Relaxed point defects in TmCuW2O8 (P2/c)

Each is one defect in a periodic cell, named by the atoms that it adds and removes. Nearby atoms may have rearranged, and its site needn't be the most stable one. Unless it was free, the lattice is the bulk crystal's, which may come from another functional.

One interstitial S atom (Cu8O64STm8W16), loosely relaxed in HSE06:
97
Lattice="0.5577 5.8457 9.8354 -0.5577 5.8457 -9.8354 -9.9564 5.8457 0.0703" pbc="T T T"
O -5.319 9.216 -8.655
Tm -1.522 7.036 -7.45
Cu -9.104 10.449 -7.386
O -0.847 5.105 -6.326
O -3.277 6.684 -6.06
O -5.889 10.977 -6.138
O -7.995 9.229 -6.021
O -8.389 12.426 -5.954
O -3.056 9.305 -5.925
O -5.593 8.129 -5.84
O -0.636 8.122 -5.784
W -1.542 3.957 -5.162
W -6.551 9.795 -4.965
W -4.005 7.709 -4.806
W -8.978 13.522 -4.664
O -9.892 9.399 -4
O -2.182 5.065 -3.917
O -4.956 9.389 -3.946
O -7.493 8.2 -3.823
O -2.552 8.232 -3.747
O -7.285 10.825 -3.718
O -4.696 6.548 -3.632
O -9.688 12.379 -3.499
Tm -3.774 4.788 -2.459
Cu -1.427 7.02 -2.413
Cu -6.305 7.12 -2.43
Tm -3.91 10.521 -2.424
Cu -6.401 12.775 -2.419
Tm -9.05 10.503 -2.314
O -0.916 5.034 -1.261
O -7.992 6.646 -1.321
O -3.128 6.621 -1.288
O -8.129 12.44 -1.285
O -3.071 12.391 -1.331
O -0.271 8.369 -1.248
O -0.161 2.542 -1.147
O -5.485 5.035 -1.082
O -5.185 8.358 -1.113
O -5.583 10.983 -1.136
O -0.588 10.994 -1.084
O -5.296 14.061 -1.054
O -7.787 15.332 -0.989
O -2.915 3.523 -0.924
O -7.773 9.434 -0.887
O -2.817 9.443 -0.9
W -8.714 13.766 -0.265
W -3.769 13.532 -0.16
W -8.673 7.726 -0.071
W -3.735 7.766 -0.06
W -6.158 9.842 0.125
W -1.25 9.871 0.134
W -1.317 3.948 0.183
W -6.17 3.967 0.165
O -2.191 2.256 0.913
O -2.097 8.111 0.941
O -7.163 14.023 0.922
O -7.113 8.171 0.994
O -9.264 6.488 1.085
O -4.661 9.303 1.105
O -4.377 12.457 1.138
O -9.422 12.61 1.056
O -9.666 15.148 1.068
O -4.456 6.687 1.152
S -9.334 10.875 1.174
O -2.209 4.995 1.335
O -6.854 5.126 1.336
O -9.881 8.893 1.322
O -6.669 11.04 1.307
O -1.897 11 1.336
Tm -1.16 6.774 2.448
Tm -6.072 12.892 2.44
Tm -6.143 6.965 2.549
Cu -3.596 10.544 2.473
Cu -3.722 4.541 2.57
Cu -8.39 10.64 3.123
O -5.272 10.969 3.669
O -0.423 5.168 3.834
O -2.803 6.62 3.841
O -2.505 9.279 3.792
O -7.785 12.464 3.79
O -0.095 8.104 3.876
O -7.382 9.165 3.868
O -5.023 8.115 4.021
W -5.902 9.792 4.84
W -1.003 3.902 4.921
W -8.445 13.6 5.041
W -3.439 7.713 5.095
O -4.334 9.408 5.912
O -1.935 8.263 6.013
O -9.277 9.383 5.962
O -6.896 8.161 6.077
O -6.645 10.857 6.057
O -1.582 4.991 6.223
O -9.132 12.465 6.24
O -4.117 6.548 6.256
Cu -0.83 7.089 7.367
Tm -8.348 10.711 7.405

One interstitial S atom (Cu8O64STm8W16, charge -1, atomic moments summing to 1 μB), loosely relaxed in HSE06:
97
Lattice="0.5577 5.8457 9.8354 -0.5577 5.8457 -9.8354 -9.9564 5.8457 0.0703" pbc="T T T"
O -5.346 9.189 -8.63
Tm -1.509 7.054 -7.467
Cu -9.087 10.443 -7.393
O -0.83 5.097 -6.355
O -3.258 6.697 -6.057
O -5.88 10.96 -6.135
O -7.994 9.228 -6.029
O -3.059 9.311 -5.898
O -8.386 12.436 -5.949
O -5.588 8.123 -5.831
O -0.639 8.115 -5.768
W -1.527 3.95 -5.191
W -6.56 9.789 -4.953
W -3.999 7.713 -4.803
W -8.974 13.525 -4.651
O -2.17 5.074 -3.967
O -9.888 9.401 -4.006
O -4.963 9.39 -3.936
O -7.494 8.194 -3.836
O -2.55 8.232 -3.726
O -7.306 10.814 -3.712
O -4.69 6.551 -3.629
O -9.676 12.376 -3.497
Tm -3.695 4.802 -2.446
Cu -1.427 7.004 -2.402
Cu -6.298 7.121 -2.426
Tm -3.914 10.531 -2.421
Cu -6.4 12.783 -2.406
Tm -9.105 10.479 -2.273
O -1.033 5.039 -1.365
O -7.979 6.645 -1.313
O -3.159 6.651 -1.291
O -0.282 8.389 -1.256
O -8.149 12.439 -1.286
O -3.081 12.365 -1.326
O -0.129 2.544 -1.184
O -5.449 4.995 -1.089
O -5.19 8.382 -1.112
O -5.588 10.999 -1.13
O -0.584 11.01 -1.077
O -5.34 14.002 -1.012
O -7.786 15.336 -0.996
O -2.987 3.469 -0.938
O -7.762 9.432 -0.882
O -2.819 9.461 -0.899
W -8.725 13.776 -0.272
W -3.771 13.518 -0.156
W -8.666 7.732 -0.059
W -3.74 7.788 -0.051
W -1.304 3.929 0.14
W -6.158 9.854 0.13
W -1.251 9.88 0.135
W -6.162 3.951 0.16
O -2.198 2.239 0.916
O -2.101 8.125 0.942
O -7.19 14.025 0.932
O -7.093 8.165 0.998
O -9.439 12.605 1.026
O -9.255 6.477 1.087
O -4.651 9.329 1.105
S -9.339 10.879 1.127
O -9.669 15.148 1.065
O -4.475 6.712 1.152
O -4.362 12.443 1.167
O -2.219 5.044 1.346
O -6.847 5.124 1.325
O -9.858 8.862 1.308
O -6.665 11.047 1.318
O -1.89 11.005 1.342
Tm -1.199 6.674 2.395
Tm -6.06 12.909 2.429
Cu -3.593 10.556 2.479
Cu -3.703 4.573 2.553
Tm -6.141 6.946 2.56
Cu -8.405 10.624 3.09
O -5.268 10.979 3.684
O -0.404 5.151 3.845
O -2.511 9.286 3.791
O -7.775 12.457 3.778
O -2.793 6.633 3.862
O -0.093 8.095 3.868
O -7.38 9.18 3.889
O -5.024 8.118 4.03
W -1.002 3.897 4.937
W -5.894 9.799 4.854
W -8.451 13.589 5.02
W -3.432 7.728 5.107
O -4.319 9.423 5.924
O -1.923 8.274 6.014
O -9.267 9.379 5.977
O -6.883 8.161 6.083
O -6.638 10.861 6.073
O -1.576 4.996 6.236
O -9.129 12.459 6.229
O -4.115 6.558 6.265
Cu -0.826 7.125 7.391
Tm -8.35 10.726 7.412

One interstitial S atom (Cu8O64STm8W16, charge -2), loosely relaxed in HSE06:
97
Lattice="0.5577 5.8457 9.8354 -0.5577 5.8457 -9.8354 -9.9564 5.8457 0.0703" pbc="T T T"
O -4.603 7.424 -8.083
Tm -1.828 6.995 -7.342
Cu -9.152 10.576 -7.326
O -5.743 10.935 -6.315
O -0.875 5.161 -6.19
O -3.035 9.203 -6.027
O -8.026 9.372 -5.962
O -8.233 12.587 -6.01
O -3.368 6.568 -5.856
O -5.679 8.072 -5.757
O -0.645 8.102 -5.845
W -6.465 9.853 -5.103
W -1.526 4.014 -4.998
W -8.999 13.583 -4.759
W -4.063 7.734 -4.704
O -7.11 11.076 -3.98
O -9.88 9.485 -3.893
O -4.903 9.471 -3.948
O -2.515 8.227 -3.79
O -2.196 5.097 -3.746
O -7.542 8.433 -3.674
O -9.6 12.401 -3.576
O -4.723 6.613 -3.488
Cu -1.334 6.969 -2.457
Tm -3.895 4.785 -2.39
Cu -6.412 7.089 -2.359
Tm -8.515 10.57 -2.424
Cu -6.371 13.008 -2.379
Tm -4.088 10.681 -2.202
O -6.189 10.63 -1.501
O -3.044 6.591 -1.285
O -2.991 12.531 -1.319
O -0.431 4.957 -1.225
O -5.69 5.073 -1.188
O -8.092 6.479 -1.233
O -8.058 12.468 -1.245
O -0.305 2.303 -1.116
O -0.539 10.828 -1.137
O -0.283 8.176 -1.034
O -5.203 8.267 -1.048
O -5.261 14.084 -0.994
O -2.831 3.57 -0.948
O -2.818 9.369 -0.884
O -7.857 15.232 -0.878
O -7.97 9.246 -0.826
W -1.176 3.945 0.045
W -8.819 7.611 -0.047
W -3.731 7.682 -0.036
W -8.698 13.581 -0.01
W -3.741 13.597 -0.029
W -1.199 9.756 0.12
W -6.231 4.009 0.162
W -6.327 9.683 0.155
S -4.521 11.223 0.538
O -1.991 2.286 0.811
O -4.631 3.719 0.943
O -7.209 8.027 0.981
O -2.159 8.107 1.036
O -7.048 13.984 1.02
O -4.272 6.404 1.099
O -1.79 5.134 1.247
O -9.708 9.216 1.157
O -9.306 12.459 1.244
O -9.668 15.068 1.201
O -6.906 5.166 1.339
O -9.466 6.577 1.272
O -4.942 8.812 1.307
O -1.777 10.938 1.311
O -7.131 10.739 1.37
Cu -3.468 4.578 2.405
Tm -5.93 7.012 2.409
Tm -5.994 12.571 2.405
Tm -1.061 6.902 2.501
Cu -3.577 10.318 2.459
Cu -8.711 10.355 2.555
O -0.35 5.091 3.692
O -5.277 10.907 3.687
O -2.785 6.69 3.856
O -2.5 9.341 3.882
O -7.501 9.353 3.935
O -7.682 12.603 3.886
O -0.075 8.161 4.008
O -5.078 8.121 4.098
W -1.06 3.936 4.887
W -5.982 9.803 4.888
W -3.444 7.766 5.123
W -8.407 13.656 5.123
O -9.406 9.4 5.961
O -4.369 9.425 5.957
O -1.793 4.999 6.098
O -1.941 8.299 6.051
O -7 8.361 6.139
O -6.586 10.992 6.084
O -4.118 6.628 6.321
O -9.085 12.455 6.268
Cu -0.825 7.043 7.345
Tm -8.249 10.556 7.401

One interstitial Mg atom (Cu8MgO64Tm8W16, charge +2), loosely relaxed in r2SCAN:
97
Lattice="0.5577 5.8457 9.8354 -0.5577 5.8457 -9.8354 -9.9564 5.8457 0.0703" pbc="T T T"
Tm -1.782 7.052 -7.341
Mg -9.1 10.971 -7.317
O -0.832 5.166 -6.265
O -5.746 11.01 -6.253
O -2.995 9.261 -6.072
O -8.293 12.466 -6.092
O -3.435 6.621 -5.997
O -8.059 9.48 -5.985
O -0.598 8.124 -5.888
O -5.653 8.18 -5.833
W -1.554 4.019 -5.06
W -6.472 9.901 -5.057
W -8.936 13.583 -4.783
W -4.035 7.769 -4.743
O -4.887 9.482 -3.972
O -9.898 9.456 -3.902
O -2.166 5.155 -3.816
O -2.494 8.255 -3.814
O -7.105 11.005 -3.788
O -7.487 8.336 -3.699
O -9.645 12.452 -3.576
O -4.754 6.66 -3.527
Cu -1.338 7.084 -2.549
Tm -3.839 4.838 -2.441
Tm -8.777 10.618 -2.419
Tm -3.858 10.648 -2.442
Cu -6.339 12.95 -2.43
Cu -6.369 7.059 -2.339
O -2.95 6.668 -1.354
O -3.035 12.482 -1.358
O -7.968 12.468 -1.326
O -8.024 6.599 -1.237
O -0.218 8.37 -1.189
O -0.273 2.389 -1.094
O -5.517 5.143 -1.061
O -0.514 5.095 -1.126
O -0.638 11.023 -1.099
O -2.821 3.61 -0.97
O -5.231 8.231 -1.048
O -5.549 10.897 -1.046
O -7.822 9.4 -0.875
O -2.843 9.483 -0.9
O -7.762 15.307 -0.917
W -3.737 13.612 -0.152
W -8.688 13.653 -0.197
W -3.679 7.768 -0.135
W -8.738 7.725 -0.03
W -1.212 3.975 0.093
W -6.162 4.02 0.175
W -6.226 9.798 0.198
W -1.247 9.909 0.179
O -2.148 2.311 0.918
O -7.132 8.119 1.016
O -2.053 8.189 0.955
O -7.095 14.019 1.016
O -4.669 3.487 1.129
O -4.244 6.612 1.135
O -4.371 12.479 1.094
O -9.403 12.636 1.134
O -4.746 9.233 1.215
O -9.688 9.278 1.183
O -9.603 15.356 1.16
O -1.924 5.084 1.322
O -9.376 6.601 1.273
O -6.865 5.178 1.378
O -6.949 10.941 1.395
O -1.98 11.008 1.38
Cu -3.559 4.587 2.46
Tm -1.205 6.849 2.464
Tm -5.908 7.068 2.455
Cu -8.567 10.398 2.513
Cu -3.62 10.465 2.493
Tm -6.001 12.724 2.492
Cu -8.635 14.092 2.523
O -0.222 5.094 3.562
O -5.246 10.96 3.645
O -2.509 9.364 3.843
O -2.811 6.661 3.885
O -7.442 9.303 3.856
O -7.747 12.619 3.884
O -0.1 8.155 3.953
O -5.026 8.18 4.054
W -0.946 3.961 4.767
W -5.959 9.845 4.869
W -3.44 7.789 5.134
W -8.428 13.643 5.229
O -9.301 9.402 5.903
O -4.353 9.477 5.942
O -1.604 5.075 6.012
O -6.893 8.246 6.056
O -1.911 8.318 6.059
O -6.661 10.956 6.094
O -4.144 6.648 6.329
O -9.152 12.466 6.361
Cu -0.835 7.077 7.394
Tm -8.358 10.607 7.454
O -4.708 8.296 8.757

One interstitial Mg atom (Cu8MgO64Tm8W16, atomic moments summing to 1.9 μB), loosely relaxed in r2SCAN:
97
Lattice="0.5577 5.8457 9.8354 -0.5577 5.8457 -9.8354 -9.9564 5.8457 0.0703" pbc="T T T"
O -5.302 9.064 -8.551
Tm -1.586 6.985 -7.35
Cu -9.045 10.573 -7.442
O -0.783 5.14 -6.269
O -5.733 10.942 -6.227
O -3.324 6.717 -6.009
O -8.042 9.41 -5.987
O -3.036 9.364 -5.961
O -8.332 12.51 -5.902
O -5.647 8.143 -5.766
O -0.64 8.158 -5.784
W -1.533 4.058 -5.056
W -6.533 9.869 -5.004
W -3.994 7.797 -4.743
W -8.985 13.624 -4.649
O -9.913 9.482 -3.911
O -4.922 9.463 -3.923
O -2.151 5.212 -3.822
O -7.14 11.032 -3.764
O -7.548 8.431 -3.725
O -2.512 8.35 -3.726
O -4.658 6.608 -3.559
O -9.671 12.468 -3.46
Cu -6.524 6.938 -3
Cu -1.372 7.078 -2.476
Tm -3.804 4.764 -2.445
Tm -8.805 10.571 -2.379
Tm -3.856 10.615 -2.438
Cu -6.382 12.841 -2.436
O -7.935 6.608 -1.268
O -2.974 6.627 -1.3
O -8.029 12.408 -1.274
O -2.977 12.405 -1.322
O -0.37 2.411 -1.133
O -5.501 4.988 -1.134
O -0.597 5.042 -1.112
O -5.215 8.208 -1.065
O -0.309 8.242 -1.08
O -5.571 10.881 -1.088
O -0.517 10.96 -1.061
O -5.268 13.934 -1.016
O -2.911 3.537 -0.878
O -2.805 9.461 -0.907
O -7.81 15.183 -0.898
O -7.844 9.419 -0.809
Mg -6.227 6.566 -0.283
W -3.635 7.793 -0.103
W -8.754 13.531 -0.06
W -3.716 13.462 -0.074
W -8.839 7.787 0
W -1.3 3.949 0.127
W -6.153 3.738 0.157
W -6.194 9.793 0.208
W -1.179 9.837 0.168
O -2.155 2.236 0.994
O -4.497 6.66 1.035
O -6.961 8.011 0.96
O -2.12 8.14 1.029
O -4.643 9.33 1.134
O -7.199 13.889 1.059
O -9.782 9.224 1.24
O -4.335 12.283 1.159
O -9.419 12.389 1.168
O -9.649 15.122 1.2
O -6.776 5.175 1.252
O -9.272 6.569 1.277
O -2.006 5.083 1.358
O -6.912 10.91 1.426
O -1.874 10.963 1.381
Cu -3.606 4.548 2.479
Tm -1.095 6.888 2.491
Cu -8.574 10.489 2.505
Cu -3.568 10.556 2.466
Tm -6.002 12.793 2.484
Tm -6.072 6.897 2.63
O -0.226 5.107 3.602
O -5.219 10.966 3.635
O -2.775 6.7 3.867
O -7.471 9.328 3.872
O -2.509 9.388 3.859
O -7.727 12.559 3.857
O -5.043 8.16 4.044
O -0.108 8.161 3.973
W -0.958 4.017 4.844
W -5.955 9.833 4.822
W -3.429 7.8 5.127
W -8.46 13.649 5.078
O -4.363 9.457 5.935
O -9.313 9.478 5.993
O -1.592 5.177 6.069
O -6.908 8.31 6.127
O -1.951 8.371 6.11
O -6.586 10.995 6.069
O -4.124 6.639 6.315
O -9.11 12.499 6.291
Cu -0.811 7.077 7.34
Tm -8.217 10.667 7.509

One interstitial Mg atom (Cu8MgO64Tm8W16, charge +1, atomic moments summing to 1 μB), loosely relaxed in r2SCAN:
97
Lattice="0.5577 5.8457 9.8354 -0.5577 5.8457 -9.8354 -9.9564 5.8457 0.0703" pbc="T T T"
O -5.307 9.1 -8.564
Cu -9.063 10.58 -7.426
Tm -1.586 6.985 -7.35
O -0.792 5.146 -6.265
O -5.747 10.958 -6.247
O -3.333 6.72 -6.011
O -8.044 9.414 -5.996
O -3.04 9.365 -5.961
O -8.327 12.502 -5.915
O -5.651 8.147 -5.773
O -0.638 8.154 -5.786
W -1.536 4.061 -5.054
W -6.531 9.884 -5.016
W -4 7.797 -4.743
W -8.982 13.616 -4.658
O -9.918 9.487 -3.908
O -4.932 9.468 -3.933
O -2.151 5.222 -3.821
O -7.133 11.044 -3.774
O -2.521 8.353 -3.727
O -7.556 8.453 -3.726
O -4.661 6.608 -3.552
O -9.666 12.465 -3.465
Cu -6.534 6.954 -3.025
Tm -3.785 4.762 -2.459
Cu -1.377 7.076 -2.491
Tm -8.793 10.565 -2.392
Tm -3.85 10.604 -2.445
Cu -6.365 12.857 -2.435
O -7.935 6.594 -1.258
O -2.972 6.621 -1.297
O -8.012 12.417 -1.283
O -2.986 12.414 -1.318
O -0.362 2.399 -1.136
O -5.502 4.938 -1.088
O -0.583 5.037 -1.109
O -5.209 8.201 -1.068
O -0.309 8.228 -1.089
O -5.561 10.879 -1.078
O -0.528 10.951 -1.059
O -5.271 13.98 -1.015
O -2.909 3.548 -0.874
O -2.808 9.453 -0.898
O -7.812 15.192 -0.885
O -7.843 9.41 -0.812
Mg -6.213 6.577 -0.303
W -3.631 7.784 -0.1
W -8.762 13.526 -0.084
W -3.714 13.472 -0.071
W -8.841 7.776 -0.008
W -1.293 3.955 0.129
W -6.178 3.744 0.181
W -6.197 9.785 0.201
W -1.183 9.837 0.178
O -6.966 7.984 0.948
O -2.163 2.239 0.988
O -4.513 6.644 1.026
O -2.116 8.133 1.03
O -7.157 13.898 1.036
O -4.654 9.317 1.143
O -4.352 12.309 1.146
O -6.789 5.122 1.23
O -9.779 9.215 1.234
O -9.401 12.4 1.164
O -9.64 15.123 1.191
O -9.267 6.557 1.28
O -1.997 5.087 1.355
O -6.917 10.897 1.424
O -1.886 10.963 1.383
Cu -3.598 4.564 2.485
Tm -1.084 6.885 2.5
Cu -8.572 10.468 2.506
Cu -3.572 10.544 2.471
Tm -6.018 12.766 2.515
Tm -6.054 6.952 2.647
O -0.219 5.1 3.597
O -5.216 10.96 3.644
O -2.77 6.701 3.874
O -7.457 9.317 3.869
O -2.512 9.389 3.867
O -7.737 12.559 3.869
O -0.109 8.166 3.977
O -5.031 8.17 4.058
W -0.958 4.015 4.839
W -5.954 9.833 4.838
W -3.42 7.8 5.136
W -8.467 13.657 5.086
O -4.365 9.456 5.948
O -9.315 9.468 5.988
O -1.586 5.175 6.069
O -6.912 8.314 6.129
O -1.948 8.381 6.122
O -6.587 10.997 6.083
O -4.117 6.64 6.323
O -9.11 12.507 6.302
Cu -0.819 7.069 7.338
Tm -8.237 10.662 7.491

One interstitial Mg atom (Cu8MgO64Tm8W16, charge +2), loosely relaxed in HSE06:
97
Lattice="0.5577 5.8457 9.8354 -0.5577 5.8457 -9.8354 -9.9564 5.8457 0.0703" pbc="T T T"
Tm -1.786 7.062 -7.34
Mg -9.102 10.969 -7.318
O -0.826 5.148 -6.271
O -5.779 11.037 -6.221
O -2.972 9.237 -6.067
O -8.299 12.472 -6.099
O -3.443 6.641 -6
O -8.064 9.509 -5.973
O -0.592 8.124 -5.884
O -5.655 8.193 -5.829
W -1.554 4.019 -5.067
W -6.48 9.904 -5.058
W -8.937 13.576 -4.792
W -4.039 7.777 -4.747
O -4.892 9.481 -3.982
O -9.913 9.45 -3.903
O -2.173 5.139 -3.833
O -2.51 8.266 -3.829
O -7.099 10.984 -3.78
O -7.513 8.362 -3.718
O -4.726 6.651 -3.552
O -9.606 12.427 -3.607
Cu -1.329 7.106 -2.54
Tm -3.844 4.836 -2.442
Tm -8.774 10.601 -2.421
Tm -3.859 10.641 -2.441
Cu -6.338 12.979 -2.425
Cu -6.384 7.084 -2.344
O -2.983 6.654 -1.327
O -8.008 12.449 -1.301
O -3.066 12.472 -1.34
O -8.067 6.575 -1.202
O -0.195 8.388 -1.17
O -0.26 2.395 -1.074
O -0.513 5.068 -1.132
O -0.642 10.999 -1.104
O -2.815 3.607 -0.967
O -5.516 5.127 -1.043
O -5.214 8.244 -1.036
O -5.547 10.873 -1.044
O -7.82 9.384 -0.866
O -2.837 9.48 -0.892
O -7.751 15.301 -0.909
W -3.733 13.618 -0.153
W -8.678 13.656 -0.191
W -3.677 7.774 -0.132
W -8.74 7.721 -0.017
W -1.213 3.974 0.09
W -6.163 4.018 0.185
W -6.227 9.792 0.195
W -1.24 9.909 0.178
O -2.151 2.321 0.912
O -7.136 8.119 1.013
O -2.055 8.199 0.951
O -7.082 14.007 0.992
O -4.679 3.48 1.122
O -4.245 6.634 1.134
O -4.367 12.504 1.091
O -9.412 12.653 1.123
O -9.601 15.374 1.149
O -4.765 9.216 1.206
O -9.704 9.264 1.172
O -1.892 5.108 1.292
O -9.369 6.61 1.288
O -1.944 11.033 1.349
O -6.877 5.158 1.388
O -6.911 10.957 1.367
Cu -3.554 4.569 2.468
Tm -1.203 6.857 2.465
Tm -5.91 7.074 2.456
Cu -8.565 10.383 2.511
Cu -3.622 10.44 2.484
Tm -5.991 12.726 2.493
Cu -8.617 14.097 2.521
O -0.257 5.11 3.589
O -5.279 10.976 3.673
O -2.81 6.684 3.883
O -7.427 9.284 3.864
O -2.495 9.353 3.85
O -7.729 12.643 3.898
O -0.105 8.148 3.978
O -5.023 8.183 4.059
W -0.943 3.954 4.769
W -5.96 9.839 4.87
W -3.443 7.791 5.131
W -8.44 13.647 5.224
O -9.304 9.388 5.896
O -4.359 9.469 5.936
O -1.611 5.048 6.006
O -6.908 8.252 6.037
O -1.927 8.341 6.041
O -6.66 10.926 6.098
O -4.109 6.636 6.309
O -9.113 12.446 6.335
Cu -0.837 7.111 7.388
Tm -8.356 10.592 7.456
O -4.692 8.322 8.772

One interstitial Mg atom (Cu8MgO64Tm8W16, charge +1, atomic moments summing to 1 μB), loosely relaxed in HSE06:
97
Lattice="0.5577 5.8457 9.8354 -0.5577 5.8457 -9.8354 -9.9564 5.8457 0.0703" pbc="T T T"
O -5.245 9.193 -8.635
Mg -9.07 10.957 -7.355
Tm -1.778 7.045 -7.331
O -0.818 5.145 -6.262
O -5.752 11.027 -6.172
O -2.972 9.24 -6.06
O -8.305 12.47 -6.086
O -3.438 6.642 -5.998
O -0.592 8.128 -5.884
O -8.052 9.504 -5.946
O -5.651 8.189 -5.795
W -1.556 4.018 -5.059
W -6.473 9.898 -5.026
W -8.937 13.574 -4.788
W -4.028 7.772 -4.734
O -4.88 9.472 -3.951
O -9.917 9.448 -3.899
O -2.201 5.12 -3.825
O -2.495 8.26 -3.826
O -7.097 10.981 -3.752
O -7.515 8.351 -3.691
O -4.713 6.64 -3.554
O -9.615 12.425 -3.606
Cu -1.333 7.085 -2.53
Tm -3.905 4.815 -2.403
Tm -8.779 10.599 -2.411
Tm -3.857 10.674 -2.429
Cu -6.335 12.998 -2.419
Cu -6.389 7.048 -2.326
O -2.993 6.649 -1.336
O -8.023 12.44 -1.316
O -3.06 12.496 -1.335
O -8.108 6.585 -1.202
O -0.231 8.38 -1.168
O -0.261 2.42 -1.075
O -0.52 5.083 -1.127
O -5.61 5.196 -1.132
O -0.641 10.996 -1.115
O -5.221 8.251 -1.037
O -5.551 10.882 -1.047
O -2.811 3.615 -0.944
O -7.817 9.394 -0.86
O -2.843 9.482 -0.9
O -7.799 15.278 -0.922
W -8.691 13.657 -0.205
W -3.684 7.774 -0.142
W -3.735 13.619 -0.112
W -8.743 7.737 -0.009
W -6.126 4.004 0.143
W -1.211 3.983 0.093
W -6.222 9.804 0.201
W -1.239 9.903 0.167
O -2.132 2.314 0.922
O -2.065 8.201 0.943
O -7.135 8.134 1.013
O -7.113 13.984 0.978
O -4.231 6.631 1.124
O -4.342 12.427 1.083
O -9.421 12.65 1.121
O -4.754 9.226 1.193
O -9.698 9.274 1.177
O -9.617 15.362 1.151
O -1.893 5.104 1.306
O -9.373 6.623 1.291
O -1.931 11.03 1.345
O -6.828 5.198 1.437
O -6.901 10.973 1.371
Cu -3.578 4.537 2.438
Tm -5.929 6.996 2.421
Tm -1.191 6.87 2.454
Cu -8.562 10.41 2.508
Cu -3.615 10.447 2.476
Tm -5.956 12.79 2.458
Cu -8.577 14.104 2.512
O -0.256 5.116 3.592
O -5.288 10.989 3.649
O -2.49 9.349 3.838
O -2.805 6.681 3.868
O -7.44 9.286 3.855
O -7.703 12.654 3.895
O -5.03 8.173 4.034
O -0.089 8.15 3.967
W -0.943 3.957 4.77
W -5.959 9.84 4.836
W -3.45 7.792 5.105
W -8.43 13.648 5.217
O -9.306 9.39 5.897
O -4.36 9.472 5.908
O -1.617 5.047 6.005
O -6.905 8.25 6.028
O -1.928 8.328 6.022
O -6.67 10.919 6.065
O -4.112 6.644 6.295
O -9.12 12.448 6.322
Cu -0.834 7.123 7.396
Tm -8.341 10.591 7.458
O -4.648 8.342 8.744

One interstitial Mg atom (Cu8MgO64Tm8W16, atomic moments summing to 2 μB), loosely relaxed in HSE06:
97
Lattice="0.5577 5.8457 9.8354 -0.5577 5.8457 -9.8354 -9.9564 5.8457 0.0703" pbc="T T T"
O -5.336 9.032 -8.548
Cu -9.022 10.535 -7.466
Tm -1.593 6.985 -7.348
O -0.826 5.151 -6.251
O -5.757 10.954 -6.184
O -3.324 6.749 -5.996
O -8.021 9.398 -5.959
O -3.028 9.362 -5.934
O -8.342 12.527 -5.892
O -0.64 8.163 -5.779
O -5.637 8.155 -5.749
W -1.541 4.049 -5.059
W -6.529 9.87 -4.985
W -3.995 7.805 -4.728
W -8.994 13.623 -4.641
O -9.924 9.477 -3.92
O -4.936 9.455 -3.906
O -2.17 5.181 -3.833
O -7.147 11.019 -3.758
O -7.575 8.447 -3.714
O -2.53 8.37 -3.725
O -4.632 6.604 -3.563
O -9.647 12.452 -3.473
Cu -6.527 6.952 -2.978
Cu -1.376 7.112 -2.469
Tm -3.824 4.754 -2.449
Tm -8.811 10.551 -2.385
Tm -3.835 10.607 -2.439
Cu -6.382 12.875 -2.445
O -7.96 6.61 -1.254
O -3.002 6.594 -1.271
O -3.001 12.391 -1.291
O -8.055 12.388 -1.247
O -0.353 2.457 -1.126
O -5.518 4.99 -1.131
O -0.601 5.045 -1.111
O -5.202 8.191 -1.066
O -0.292 8.249 -1.057
O -5.548 10.844 -1.087
O -0.516 10.926 -1.063
O -5.244 13.945 -1.012
O -2.916 3.543 -0.868
O -2.798 9.442 -0.904
O -7.798 15.179 -0.891
O -7.834 9.425 -0.799
Mg -6.25 6.562 -0.291
W -3.644 7.777 -0.106
W -8.746 13.528 -0.059
W -3.717 13.461 -0.068
W -8.834 7.811 0.01
W -1.302 3.954 0.108
W -6.156 3.741 0.156
W -6.188 9.793 0.209
W -1.179 9.826 0.167
O -6.947 8.016 0.946
O -2.161 2.242 0.982
O -2.121 8.142 1.013
O -4.469 6.676 1.061
O -4.646 9.314 1.104
O -4.333 12.295 1.146
O -7.213 13.893 1.066
O -6.744 5.203 1.242
O -9.794 9.229 1.221
O -9.424 12.409 1.159
O -9.664 15.108 1.194
O -1.967 5.094 1.33
O -9.274 6.609 1.27
O -6.863 10.938 1.398
O -1.846 10.975 1.352
Cu -3.603 4.519 2.463
Tm -1.096 6.897 2.484
Cu -8.568 10.464 2.489
Cu -3.564 10.504 2.461
Tm -5.992 12.825 2.486
Tm -6.093 6.873 2.624
O -0.253 5.128 3.624
O -5.254 10.977 3.648
O -2.77 6.715 3.864
O -7.46 9.314 3.88
O -2.501 9.364 3.865
O -7.708 12.595 3.86
O -5.045 8.157 4.043
O -0.1 8.165 3.973
W -0.951 4.019 4.84
W -5.956 9.828 4.811
W -3.436 7.796 5.116
W -8.46 13.656 5.075
O -4.371 9.448 5.918
O -9.319 9.471 5.988
O -1.585 5.159 6.062
O -6.924 8.319 6.108
O -1.97 8.379 6.09
O -6.592 10.965 6.057
O -4.088 6.617 6.286
O -9.08 12.482 6.257
Cu -0.804 7.121 7.347
Tm -8.208 10.683 7.511
